Relaxed structures: Pbcn W2C(101) on P-3m1 BaMg2Sb2(10-11)

3 cells of W2C(101) on 3 of BaMg2Sb2(10-11), with [11-1] along [2-1-1-3]; the film is strained by +4.9% and −2.1% in the plane and −1.0% along its normal. The learned potential PET-MAD placed the film on the substrate, for up to three pairs of terminations. DFT then relaxed up to 6 Å on each side of the interface, with the rest of the substrate held and the rest of the film rigid, and the same atoms of each slab alone.

The interface (18 Ba, 42 C, 36 Mg, 36 Sb and 84 W atoms), relaxed in r2SCAN+rVV10:
216
Lattice="2.3879 9.1385 0 -14.3277 0 0 0 0 46.08" pbc="T T F"
Mg -11.938 4.942 6.665
Mg -7.162 4.942 6.665
Mg -2.386 4.942 6.665
Sb -9.549 6.345 7.023
Sb -4.773 6.345 7.023
Sb 0.003 6.345 7.023
Ba -11.937 8.935 7.248
Ba -7.161 8.935 7.248
Ba -2.385 8.935 7.248
Sb -11.938 2.319 7.5
Sb -7.162 2.319 7.5
Sb -2.386 2.319 7.5
Mg -9.549 3.673 8.401
Mg -4.773 3.673 8.401
Mg 0.003 3.673 8.401
Mg -9.549 6.783 9.89
Mg -4.773 6.783 9.89
Mg 0.003 6.783 9.89
Sb -11.94 8.212 10.7
Sb -7.164 8.212 10.7
Sb -2.388 8.212 10.7
Ba -11.94 1.651 10.968
Ba -7.164 1.651 10.968
Ba -2.388 1.651 10.968
Sb -9.552 4.226 11.207
Sb -4.776 4.226 11.207
Sb 0 4.226 11.207
Mg -11.94 5.632 12.039
Mg -7.164 5.632 12.039
Mg -2.388 5.632 12.039
Mg -11.94 8.68 13.585
Mg -7.164 8.68 13.585
Mg -2.388 8.68 13.585
Sb -11.94 0.948 14.417
Sb -7.164 0.948 14.417
Sb -2.388 0.948 14.417
Ba -9.552 3.523 14.656
Ba -4.776 3.523 14.656
Ba 0 3.523 14.656
Sb -11.94 6.098 14.895
Sb -7.164 6.098 14.895
Sb -2.388 6.098 14.895
Mg -9.552 7.504 15.728
Mg -4.776 7.504 15.728
Mg 0 7.504 15.728
Mg -11.94 1.413 17.273
Mg -7.164 1.413 17.273
Mg -2.388 1.413 17.273
Sb -9.552 2.82 18.105
Sb -4.776 2.82 18.105
Sb 0 2.82 18.105
Ba -11.94 5.395 18.344
Ba -7.164 5.395 18.344
Ba -2.388 5.395 18.344
Sb -9.552 7.97 18.584
Sb -4.776 7.97 18.584
Sb 0 7.97 18.584
Mg -9.552 0.237 19.416
Mg -4.776 0.237 19.416
Mg 0 0.237 19.416
Mg -9.552 3.285 20.961
Mg -4.776 3.285 20.961
Mg 0 3.285 20.961
Sb -11.94 4.692 21.793
Sb -7.164 4.692 21.793
Sb -2.388 4.692 21.793
Ba -4.764 7.279 21.915
Ba 0.013 7.272 21.943
Sb -9.56 0.697 22.243
Ba -9.559 7.254 22.171
Sb 0.02 0.638 22.26
Sb -4.758 0.658 22.281
Mg -7.134 2.04 22.706
Mg -2.362 2.041 22.873
Mg -11.962 2.022 23.129
Mg -2.271 5.46 24.553
Mg -7.199 5.057 24.656
Mg -11.906 4.688 24.767
Sb -4.938 6.83 25.16
Sb -2.19 2.768 25.507
Sb -9.816 6.333 25.602
Ba -9.003 0.866 25.738
Ba 2.133 8.752 25.915
Ba -4.936 0.17 26.111
Sb -11.923 2.138 26.107
Mg -4.105 4.693 26.752
Sb -6.676 3.235 27.102
Mg 0.295 3.463 27.101
Sb -1.026 6.396 27.175
Mg -7.864 6.06 27.514
W -11.079 4.497 27.678
W -5.384 7.449 27.805
W -2.328 1.447 27.907
C -9.293 1.508 28.745
W 1.269 5.761 28.65
C 1.932 7.746 28.699
W -7.457 8.632 28.749
C -0.69 2.361 28.836
W -4.396 2.68 28.781
W -10.374 7.2 28.787
C -3.837 8.46 28.764
W -7.212 1.123 28.857
C -3.736 4.674 28.898
C -9.519 5.321 28.851
W -1.689 4.194 28.955
W -0.051 8.275 29.135
W -11.203 2.169 29.175
W -8.637 3.49 29.303
W -5.676 5.294 29.294
W -3.003 6.643 29.334
W -14.184 0.528 29.363
W -5.08 0.197 30.383
W 0.539 3.247 30.372
W -10.947 4.708 30.369
W -8.341 6.227 30.447
W -2.131 1.803 30.477
W -5.271 7.887 30.472
C -12.735 1.455 30.583
C -7.237 4.482 30.622
C 1.329 5.28 30.646
C -1.594 7.577 30.601
C -4.253 2.213 30.727
C -7.42 8.242 30.697
W -6.323 2.662 30.946
W -0.713 5.715 30.917
W -12.241 7.292 30.933
W -9.493 8.723 30.897
W -9.057 1.166 30.953
W -3.483 4.229 31.006
W 0.142 0.848 32.12
W -11.473 2.304 32.067
W -8.662 3.858 32.126
W -5.908 5.364 32.083
W -3.04 6.934 32.136
W -0.308 8.406 32.068
C -7.71 2.048 32.41
C -10.736 4.297 32.414
C -2.112 5.113 32.423
C -5.133 7.345 32.444
C -10.883 8.146 32.391
C -1.947 1.249 32.454
W -6.76 0.228 32.689
W -4.002 1.752 32.717
W -1.17 3.284 32.668
W -12.767 4.805 32.677
W -9.96 6.297 32.667
W -7.182 7.859 32.698
W -9.158 1.4 33.843
W -6.384 2.938 33.849
W -3.586 4.446 33.843
W -0.813 5.984 33.849
W -12.342 7.492 33.843
W -9.568 9.03 33.849
C -5.468 1.104 34.136
C -11.204 1.889 34.129
C 0.104 4.15 34.136
C -5.632 4.935 34.129
C -8.652 7.196 34.136
C -0.06 7.981 34.129
W -1.716 0.846 34.44
W -13.246 2.351 34.426
W -10.472 3.892 34.44
W -7.674 5.398 34.426
W -4.9 6.938 34.44
W -2.102 8.444 34.426
W -4.105 1.983 35.544
W -12.861 5.029 35.544
W -7.289 8.076 35.544
W -6.891 0.503 35.583
W -1.319 3.55 35.583
W -10.075 6.596 35.583
C -8.952 0.923 35.881
C -0.38 1.716 35.866
C -3.38 3.97 35.881
C -9.136 4.762 35.866
C -12.136 7.016 35.881
C -3.564 7.808 35.866
W -8.21 2.931 36.135
W -2.638 5.977 36.135
W -11.394 9.023 36.135
W -11.016 1.399 36.154
W -5.444 4.445 36.154
W 0.127 7.491 36.154
W -1.912 1.078 37.331
W -10.668 4.124 37.331
W -5.096 7.171 37.331
W -13.437 2.627 37.368
W -7.865 5.673 37.368
W -2.293 8.719 37.368
C -12.45 0.792 37.605
C -6.878 3.838 37.605
C -1.306 6.884 37.605
C -3.91 1.538 37.685
C -12.665 4.584 37.685
C -7.094 7.63 37.685
W -5.909 2.007 37.812
W -0.337 5.054 37.812
W -9.093 8.1 37.812
W -8.842 0.513 37.912
W -3.27 3.56 37.912
W -12.026 6.606 37.912
W -10.99 1.889 38.784
W -5.418 4.935 38.784
W 0.154 7.981 38.784
W -13.891 0.005 38.878
W -8.319 3.051 38.878
W -2.748 6.097 38.878
W -0.959 2.554 39.238
W -9.714 5.6 39.238
W -4.143 8.646 39.238
C -7.311 1.365 39.297
C -1.739 4.411 39.297
C -10.495 7.457 39.297
C -1.477 0.592 39.47
C -10.232 3.638 39.47
C -4.66 6.684 39.47

The strained slab of Pbcn W2C(101) alone (42 C and 84 W atoms), relaxed in r2SCAN+rVV10:
126
Lattice="2.3879 9.1385 0 -14.3277 0 0 0 0 25.6" pbc="T T F"
W -2.313 1.322 7.01
W -11.069 4.368 7.01
W -5.497 7.414 7.01
C -9.271 1.645 7.664
C -3.699 4.692 7.664
C 1.873 7.738 7.664
W -4.304 2.727 7.841
W 1.268 5.774 7.841
W -7.488 8.82 7.841
C -0.701 2.279 7.87
C -9.457 5.325 7.87
C -3.885 8.372 7.87
W -7.31 1.051 8.007
W -1.738 4.097 8.007
W -10.494 7.143 8.007
W 0.11 0.444 8.471
W -11.149 2.15 8.471
W -8.646 3.49 8.471
W -5.577 5.196 8.471
W -3.074 6.536 8.471
W -0.005 8.242 8.471
W -5.039 0.135 9.394
W 0.533 3.182 9.394
W -8.223 6.228 9.394
W -2.21 1.662 9.513
W -10.966 4.708 9.513
W -5.394 7.754 9.513
C -12.772 1.405 9.728
C -7.2 4.451 9.728
C -1.628 7.497 9.728
C -4.274 2.178 9.778
C 1.297 5.224 9.778
C -7.458 8.27 9.778
W -6.348 2.57 9.965
W -0.776 5.616 9.965
W -9.532 8.662 9.965
W -9.054 1.144 10.079
W -3.482 4.19 10.079
W -12.238 7.236 10.079
W 0.12 0.803 11.232
W -11.495 2.284 11.201
W -8.636 3.85 11.232
W -5.923 5.33 11.201
W -3.064 6.896 11.232
W -0.351 8.376 11.201
C -1.97 1.222 11.55
C -7.701 2.017 11.51
C -10.726 4.269 11.55
C -2.129 5.064 11.51
C -5.154 7.315 11.55
C -10.885 8.11 11.51
W -6.749 0.187 11.783
W -4.033 1.706 11.786
W -1.177 3.233 11.783
W -12.789 4.753 11.786
W -9.933 6.279 11.783
W -7.217 7.799 11.786
W -9.171 1.366 12.95
W -3.599 4.412 12.95
W -12.355 7.458 12.95
W -6.398 2.904 12.956
W -0.826 5.95 12.956
W -9.582 8.997 12.956
C -5.481 1.071 13.243
C -11.217 1.855 13.236
C 0.091 4.117 13.243
C -5.646 4.901 13.236
C -8.665 7.163 13.243
C -0.074 7.948 13.236
W -1.729 0.812 13.547
W -13.259 2.318 13.533
W -10.485 3.858 13.547
W -7.687 5.364 13.533
W -4.913 6.904 13.547
W -2.115 8.41 13.533
W -6.904 0.47 14.69
W -4.118 1.95 14.651
W -1.332 3.516 14.69
W -12.874 4.996 14.651
W -10.088 6.562 14.69
W -7.302 8.042 14.651
C -8.965 0.89 14.988
C -0.394 1.682 14.973
C -3.394 3.936 14.988
C -9.149 4.728 14.973
C -12.149 6.982 14.988
C -3.578 7.774 14.973
W -8.224 2.897 15.242
W -2.652 5.944 15.242
W -11.407 8.99 15.242
W -11.03 1.365 15.26
W -5.458 4.412 15.26
W 0.114 7.458 15.26
W -1.925 1.045 16.438
W -10.681 4.091 16.438
W -5.109 7.137 16.438
W -13.45 2.593 16.475
W -7.879 5.639 16.475
W -2.307 8.685 16.475
C -12.463 0.758 16.712
C -6.891 3.804 16.712
C -1.319 6.85 16.712
C -3.923 1.504 16.791
C -12.679 4.55 16.791
C -7.107 7.597 16.791
W -5.922 1.974 16.918
W -0.35 5.02 16.918
W -9.106 8.066 16.918
W -8.855 0.48 17.018
W -3.283 3.526 17.018
W -12.039 6.572 17.018
W -11.003 1.855 17.891
W -5.431 4.901 17.891
W 0.14 7.947 17.891
W -8.333 3.018 17.985
W -2.761 6.064 17.985
W -11.517 9.11 17.985
W -0.972 2.52 18.344
W -9.728 5.566 18.344
W -4.156 8.613 18.344
C -7.325 1.331 18.403
C -1.753 4.378 18.403
C -10.508 7.424 18.403
C -1.49 0.558 18.577
C -10.246 3.604 18.577
C -4.674 6.651 18.577

The interface (18 Ba, 42 C, 36 Mg, 36 Sb and 84 W atoms), relaxed in r2SCAN+rVV10:
216
Lattice="2.3879 9.1385 0 -14.3277 0 0 0 0 46.08" pbc="T T F"
Mg -11.938 4.942 6.811
Mg -7.162 4.942 6.811
Mg -2.386 4.942 6.811
Sb -9.549 6.345 7.168
Sb -4.773 6.345 7.168
Sb 0.003 6.345 7.168
Ba -11.937 8.935 7.394
Ba -7.161 8.935 7.394
Ba -2.385 8.935 7.394
Sb -11.938 2.319 7.645
Sb -7.162 2.319 7.645
Sb -2.386 2.319 7.645
Mg -9.549 3.673 8.547
Mg -4.773 3.673 8.547
Mg 0.003 3.673 8.547
Mg -9.549 6.783 10.035
Mg -4.773 6.783 10.035
Mg 0.003 6.783 10.035
Sb -11.94 8.212 10.846
Sb -7.164 8.212 10.846
Sb -2.388 8.212 10.846
Ba -11.94 1.651 11.114
Ba -7.164 1.651 11.114
Ba -2.388 1.651 11.114
Sb -9.552 4.226 11.353
Sb -4.776 4.226 11.353
Sb 0 4.226 11.353
Mg -11.94 5.632 12.185
Mg -7.164 5.632 12.185
Mg -2.388 5.632 12.185
Mg -11.94 8.68 13.73
Mg -7.164 8.68 13.73
Mg -2.388 8.68 13.73
Sb -11.94 0.948 14.562
Sb -7.164 0.948 14.562
Sb -2.388 0.948 14.562
Ba -9.552 3.523 14.802
Ba -4.776 3.523 14.802
Ba 0 3.523 14.802
Sb -11.94 6.098 15.041
Sb -7.164 6.098 15.041
Sb -2.388 6.098 15.041
Mg -9.552 7.504 15.873
Mg -4.776 7.504 15.873
Mg 0 7.504 15.873
Mg -11.94 1.413 17.418
Mg -7.164 1.413 17.418
Mg -2.388 1.413 17.418
Sb -9.552 2.82 18.251
Sb -4.776 2.82 18.251
Sb 0 2.82 18.251
Ba -11.94 5.395 18.49
Ba -7.164 5.395 18.49
Ba -2.388 5.395 18.49
Sb -9.552 7.97 18.729
Sb -4.776 7.97 18.729
Sb 0 7.97 18.729
Mg -9.552 0.237 19.561
Mg -4.776 0.237 19.561
Mg 0 0.237 19.561
Mg -9.552 3.285 21.106
Mg -4.776 3.285 21.106
Mg 0 3.285 21.106
Sb -11.94 4.692 21.939
Sb -7.164 4.692 21.939
Sb -2.388 4.692 21.939
Ba -4.778 7.332 21.921
Ba 0.006 7.257 22.208
Ba -9.552 7.261 22.303
Sb -9.526 0.734 22.412
Sb -4.741 0.688 22.431
Sb 0.019 0.725 22.47
Mg -2.399 2.098 23.118
Mg -7.075 2.126 23.249
Mg -11.902 2.095 23.324
Mg -11.822 5.063 24.843
Mg -2.438 5.072 24.847
Mg -7.184 5.275 24.812
Sb -4.716 6.632 24.964
Sb 0.061 6.408 25.597
Ba -6.83 9.036 25.743
Ba -0.364 0.063 25.976
Ba -2.425 8.89 26.033
Sb -6.72 2.785 26.057
Sb -9.723 6.511 26.06
Sb -11.819 2.29 26.365
Mg 0.102 3.77 26.517
Sb -2.643 2.654 26.832
Mg -9.421 3.651 26.756
Mg -4.837 5.9 27.456
W -4.981 3.15 28.448
C -5.671 1.202 28.512
W 0.601 6.284 28.464
C -8.732 7.641 28.53
W -10.591 0.473 28.577
C 0.139 0.597 28.643
W -7.678 1.923 28.617
C -0.083 4.378 28.564
W -2.166 4.929 28.628
C -3.063 6.741 28.584
W -10.815 7.971 28.641
C -8.576 3.721 28.724
W -9.373 5.594 29.008
W -0.696 2.421 29.06
W -12.401 3.872 29.093
W -3.909 8.493 29.144
W -3.692 0.841 29.174
W -6.883 7.037 29.219
W -1.537 7.41 30.018
W -12.745 1.338 30.105
W -7.074 4.449 30.053
W 1.245 8.887 30.134
W -9.836 2.873 30.196
W -4.344 5.841 30.174
C -10.832 4.655 30.32
C -2.098 1.568 30.408
C -5.088 3.804 30.391
C 0.491 6.852 30.411
C -10.673 0.836 30.494
C -5.289 7.668 30.485
W -3.017 3.414 30.642
W -11.762 6.453 30.581
W -8.612 0.38 30.672
W -5.87 1.812 30.716
W -0.294 4.835 30.695
W -9.057 7.94 30.761
W -3.457 0.666 31.816
W -12.195 3.746 31.821
W -6.639 6.779 31.847
W -0.706 2.159 31.9
W -9.447 5.216 31.885
W -3.854 8.273 31.922
C -12.949 1.744 32.133
C -7.356 4.781 32.104
C -1.779 7.804 32.099
C -7.203 0.953 32.165
C -1.63 3.993 32.154
C -10.398 7.035 32.151
W -8.123 2.803 32.436
W -5.324 4.255 32.437
W -2.561 5.832 32.432
W 0.249 7.309 32.424
W -11.324 8.877 32.432
W -10.915 1.24 32.47
W -8.513 0.073 33.588
W -5.739 1.611 33.581
W -2.941 3.119 33.588
W -0.167 4.657 33.581
W -11.697 6.165 33.588
W -8.923 7.704 33.581
C -3.693 1.122 33.868
C -9.429 1.907 33.875
C -12.449 4.168 33.868
C -3.857 4.953 33.875
C -6.877 7.214 33.868
C 1.714 7.999 33.875
W -1.652 0.659 34.164
W -13.181 2.165 34.179
W -10.407 3.706 34.164
W -7.609 5.211 34.179
W -4.835 6.752 34.164
W -2.037 8.258 34.179
W -10.781 1.024 35.301
W -7.984 2.511 35.315
W -5.209 4.071 35.301
W -2.412 5.557 35.315
W 0.363 7.117 35.301
W -11.168 8.604 35.315
C -0.201 1.293 35.564
C -5.936 2.083 35.637
C -8.956 4.339 35.564
C -0.364 5.129 35.637
C -3.385 7.385 35.564
C -9.119 8.175 35.637
W -6.702 0.081 35.878
W -3.894 1.594 35.899
W -1.13 3.127 35.878
W -12.65 4.64 35.899
W -9.886 6.173 35.878
W -7.078 7.686 35.899
W -13.093 1.929 37.029
W -7.522 4.975 37.029
W -1.95 8.022 37.029
W -1.429 0.442 37.103
W -10.185 3.488 37.103
W -4.613 6.534 37.103
C -11.014 1.477 37.291
C -5.442 4.523 37.291
C 0.13 7.569 37.291
C -2.431 2.232 37.373
C -11.187 5.278 37.373
C -5.615 8.324 37.373
W -8.955 0.979 37.612
W -3.383 4.026 37.612
W -12.139 7.072 37.612
W -6.094 2.485 37.705
W -0.522 5.532 37.705
W -9.278 8.578 37.705
W -3.882 1.159 38.561
W -0.895 2.998 38.636
W -12.637 4.206 38.561
W -9.651 6.044 38.636
W -7.066 7.252 38.561
W -4.079 9.09 38.636
W -14.036 0.35 39.075
C -7.536 1.624 39.065
W -8.464 3.396 39.075
C -1.965 4.67 39.065
W -2.892 6.442 39.075
C -10.72 7.717 39.065
W -11.333 1.985 39.178
W -5.761 5.031 39.178
W -0.189 8.077 39.178
C -13.361 2.345 39.329
C -7.789 5.392 39.329
C -2.217 8.438 39.329

The strained slab of Pbcn W2C(101) alone (42 C and 84 W atoms), relaxed in r2SCAN+rVV10:
126
Lattice="2.3879 9.1385 0 -14.3277 0 0 0 0 24" pbc="T T F"
C -5.646 1.308 6.456
C -0.074 4.354 6.455
C -8.83 7.401 6.455
W -10.392 0.152 6.703
W -4.821 3.198 6.703
W 0.751 6.244 6.703
C -14.156 0.608 6.794
W -7.642 1.881 6.804
C -8.584 3.655 6.794
W -2.07 4.927 6.804
C -3.012 6.701 6.794
W -10.826 7.973 6.804
W -0.58 2.439 7.205
W -9.335 5.485 7.205
W -3.763 8.531 7.205
W -3.735 0.871 7.338
W -12.491 3.917 7.338
W -6.919 6.963 7.338
W -12.623 1.327 8.191
W -7.051 4.373 8.191
W -1.479 7.42 8.191
W -9.868 2.816 8.259
W -4.296 5.862 8.259
W 1.276 8.908 8.259
C -2.056 1.573 8.499
C -10.812 4.619 8.499
C -5.24 7.665 8.499
C -10.6 0.763 8.574
C -5.028 3.809 8.574
C 0.544 6.855 8.574
W -8.512 0.368 8.756
W -5.836 1.785 8.813
W -2.94 3.414 8.756
W -0.264 4.832 8.813
W -11.696 6.46 8.756
W -9.02 7.878 8.813
W -3.381 0.661 9.97
W -0.625 2.157 10.006
W -12.137 3.707 9.97
W -9.381 5.203 10.006
W -6.565 6.753 9.97
W -3.809 8.249 10.006
C -12.873 1.711 10.235
C -7.301 4.757 10.235
C -1.729 7.803 10.235
C -7.145 0.933 10.294
C -1.573 3.98 10.294
C -10.329 7.026 10.294
W -10.841 1.196 10.565
W -8.082 2.773 10.566
W -5.269 4.242 10.565
W -2.51 5.82 10.566
W 0.303 7.288 10.565
W -11.266 8.866 10.566
W -8.451 0.052 11.714
W -5.677 1.59 11.708
W -2.879 3.098 11.714
W -0.105 4.636 11.708
W -11.635 6.144 11.714
W -8.861 7.682 11.708
C -3.631 1.101 11.994
C -9.367 1.885 12.002
C -12.387 4.147 11.994
C -3.795 4.932 12.002
C -6.815 7.193 11.994
C 1.777 7.978 12.002
W -1.589 0.638 12.291
W -13.119 2.144 12.306
W -10.345 3.684 12.291
W -7.547 5.19 12.306
W -4.773 6.731 12.291
W -1.975 8.236 12.306
W -10.718 1.003 13.428
W -7.922 2.49 13.441
W -5.147 4.049 13.428
W -2.35 5.536 13.441
W 0.425 7.096 13.428
W -11.106 8.582 13.441
C -0.138 1.272 13.691
C -8.894 4.318 13.691
C -3.322 7.364 13.691
C -5.873 2.062 13.764
C -0.301 5.108 13.764
C -9.057 8.154 13.764
W -6.64 0.06 14.004
W -3.832 1.573 14.026
W -1.068 3.106 14.004
W -12.588 4.619 14.026
W -9.824 6.152 14.004
W -7.016 7.665 14.026
W -1.367 0.421 15.23
W -13.031 1.908 15.156
W -10.123 3.467 15.23
W -7.459 4.954 15.156
W -4.551 6.513 15.23
W -1.887 8 15.156
C -10.952 1.456 15.418
C -5.38 4.502 15.418
C 0.192 7.548 15.418
C -2.369 2.211 15.499
C -11.125 5.257 15.499
C -5.553 8.303 15.499
W -8.893 0.958 15.739
W -3.321 4.004 15.739
W -12.077 7.051 15.739
W -6.032 2.464 15.832
W -0.46 5.51 15.832
W -9.215 8.556 15.832
W -3.819 1.138 16.688
W -12.575 4.184 16.688
W -7.003 7.231 16.688
W -0.833 2.977 16.763
W -9.589 6.023 16.763
W -4.017 9.069 16.763
W -13.974 0.329 17.202
C -7.474 1.603 17.192
W -8.402 3.375 17.202
C -1.902 4.649 17.192
W -2.83 6.421 17.202
C -10.658 7.695 17.192
W -11.271 1.964 17.305
W -5.699 5.01 17.305
W -0.127 8.056 17.305
C -13.299 2.324 17.456
C -7.727 5.37 17.456
C -2.155 8.416 17.456

The interface (18 Ba, 42 C, 36 Mg, 36 Sb and 84 W atoms), relaxed in r2SCAN+rVV10:
216
Lattice="2.3879 9.1385 0 -14.3277 0 0 0 0 46.08" pbc="T T F"
Mg -11.938 4.942 6.631
Mg -7.162 4.942 6.631
Mg -2.386 4.942 6.631
Sb -9.549 6.345 6.989
Sb -4.773 6.345 6.989
Sb 0.003 6.345 6.989
Ba -11.937 8.935 7.214
Ba -7.161 8.935 7.214
Ba -2.385 8.935 7.214
Sb -11.938 2.319 7.466
Sb -7.162 2.319 7.466
Sb -2.386 2.319 7.466
Mg -9.549 3.673 8.367
Mg -4.773 3.673 8.367
Mg 0.003 3.673 8.367
Mg -9.549 6.783 9.856
Mg -4.773 6.783 9.856
Mg 0.003 6.783 9.856
Sb -11.94 8.212 10.667
Sb -7.164 8.212 10.667
Sb -2.388 8.212 10.667
Ba -11.94 1.651 10.934
Ba -7.164 1.651 10.934
Ba -2.388 1.651 10.934
Sb -9.552 4.226 11.174
Sb -4.776 4.226 11.174
Sb 0 4.226 11.174
Mg -11.94 5.632 12.006
Mg -7.164 5.632 12.006
Mg -2.388 5.632 12.006
Mg -11.94 8.68 13.551
Mg -7.164 8.68 13.551
Mg -2.388 8.68 13.551
Sb -11.94 0.948 14.383
Sb -7.164 0.948 14.383
Sb -2.388 0.948 14.383
Ba -9.552 3.523 14.623
Ba -4.776 3.523 14.623
Ba 0 3.523 14.623
Sb -11.94 6.098 14.862
Sb -7.164 6.098 14.862
Sb -2.388 6.098 14.862
Mg -9.552 7.504 15.694
Mg -4.776 7.504 15.694
Mg 0 7.504 15.694
Mg -11.94 1.413 17.239
Mg -7.164 1.413 17.239
Mg -2.388 1.413 17.239
Sb -9.552 2.82 18.072
Sb -4.776 2.82 18.072
Sb 0 2.82 18.072
Ba -11.94 5.395 18.311
Ba -7.164 5.395 18.311
Ba -2.388 5.395 18.311
Sb -9.552 7.97 18.55
Sb -4.776 7.97 18.55
Sb 0 7.97 18.55
Mg -9.552 0.237 19.382
Mg -4.776 0.237 19.382
Mg 0 0.237 19.382
Mg -9.552 3.285 20.927
Mg -4.776 3.285 20.927
Mg 0 3.285 20.927
Sb -11.94 4.692 21.76
Sb -7.164 4.692 21.76
Sb -2.388 4.692 21.76
Ba -9.537 7.231 21.997
Ba -4.755 7.265 22.044
Sb 0.093 0.678 22.15
Ba -0.02 7.253 22.075
Sb -9.528 0.701 22.237
Sb -4.778 0.655 22.217
Mg -2.356 1.998 22.767
Mg -11.881 2.119 23.039
Mg -7.116 2.097 22.973
Mg -7.05 5.215 24.561
Mg -2.38 5.319 24.638
Mg -12.111 5.176 24.777
Sb -2.087 2.618 25.414
Sb -9.677 6.468 25.443
Ba -11.911 9.098 25.496
Sb -4.836 6.609 25.687
Ba -7.336 9.042 25.67
Sb -6.908 2.559 25.76
Sb -0.124 6.566 25.833
Mg -9.252 3.829 25.87
Ba -4.67 0.088 25.961
Sb -11.713 2.576 26.221
Mg -4.497 3.72 26.366
Mg 0.256 3.784 27.416
C -0.135 1.442 27.998
C -8.86 4.379 27.999
W -10.845 5.143 28.036
C -3.197 7.497 28.017
C -8.683 0.649 28.088
W -2.086 2.059 28.121
C -3.142 3.778 28.116
C -11.875 6.865 28.078
W -5.212 8.07 28.162
W -6.966 3.906 28.438
W -4.059 5.526 28.441
W -1.373 6.871 28.427
W -12.578 0.967 28.51
W -9.6 2.438 28.454
W 1.601 8.611 28.578
W -7.157 1.473 29.48
W -1.623 4.483 29.516
W -10.296 7.593 29.48
W -4.421 2.864 29.573
W 1.254 5.939 29.604
W -7.579 8.96 29.595
C -5.16 0.886 29.729
C -8.327 6.983 29.729
C 0.145 7.704 29.749
C -10.967 1.655 29.772
C 0.407 3.956 29.764
C -5.415 4.698 29.756
W -9.075 5.034 30.005
W -6.33 6.531 30.037
W -3.172 0.41 30.061
W -0.252 1.976 30.138
W -11.913 3.492 30.063
W -3.426 8.058 30.092
W -12.236 0.799 31.221
W -6.673 3.83 31.219
W -1.114 6.873 31.22
W -9.479 2.275 31.253
W -3.939 5.288 31.287
W 1.651 8.345 31.27
C -1.689 1.033 31.509
C -7.421 1.807 31.499
C -10.428 4.099 31.489
C -1.871 4.847 31.537
C -4.858 7.13 31.505
C -10.603 7.901 31.5
W -5.407 1.299 31.841
W -2.669 2.827 31.77
W 0.162 4.353 31.843
W -11.398 5.9 31.785
W -8.587 7.386 31.847
W -5.839 8.926 31.767
W -8.967 4.757 32.942
W -2.973 0.156 32.984
W -0.207 1.686 32.95
W -11.721 3.212 32.985
W -6.152 6.252 32.987
W -3.39 7.792 32.95
C -12.5 1.203 33.247
C -6.928 4.249 33.247
C -1.356 7.295 33.247
C -3.908 1.988 33.254
C -12.664 5.034 33.254
C -7.092 8.08 33.254
W -10.458 0.74 33.544
W -4.886 3.786 33.544
W 0.686 6.833 33.544
W -7.66 2.246 33.558
W -2.088 5.292 33.558
W -10.844 8.338 33.558
W -5.252 1.119 34.686
W -2.468 2.597 34.701
W 0.32 4.165 34.686
W -11.223 5.643 34.701
W -8.436 7.211 34.686
W -5.651 8.689 34.701
C -0.407 2.145 34.948
C -9.163 5.191 34.948
C -3.591 8.238 34.948
C -9.011 1.374 34.969
C -3.439 4.42 34.969
C -12.195 7.466 34.969
W -1.206 0.151 35.274
W -12.701 1.674 35.295
W -9.961 3.197 35.274
W -7.13 4.72 35.295
W -4.39 6.243 35.274
W -1.558 7.766 35.295
W -7.544 2.045 36.385
W -1.973 5.091 36.385
W -10.728 8.137 36.385
W -10.248 0.546 36.511
W -4.676 3.592 36.511
W 0.896 6.638 36.511
C -5.465 1.595 36.691
C 0.107 4.641 36.691
C -8.649 7.687 36.691
C -11.298 2.323 36.804
C -5.726 5.369 36.804
C -0.154 8.415 36.804
W -0.65 2.606 36.963
W -9.406 5.652 36.963
W -3.834 8.698 36.963
W -3.38 1.15 37.051
W -12.136 4.196 37.051
W -6.564 7.242 37.051
W -9.687 3.034 38.012
W -4.115 6.08 38.012
W 1.457 9.126 38.012
W -12.763 1.328 38.072
W -7.191 4.374 38.072
W -1.62 7.42 38.072
W -8.504 0.481 38.518
W -2.932 3.527 38.518
W -11.688 6.573 38.518
C -2.009 1.668 38.589
W -5.815 1.877 38.647
C -7.774 2.44 38.634
C -10.765 4.715 38.589
W -0.244 4.923 38.647
C -2.202 5.486 38.634
C -5.193 7.761 38.589
W -8.999 7.969 38.647
C -10.958 8.532 38.634
W -0.35 2.469 39.475
W -9.106 5.515 39.475
W -3.534 8.561 39.475
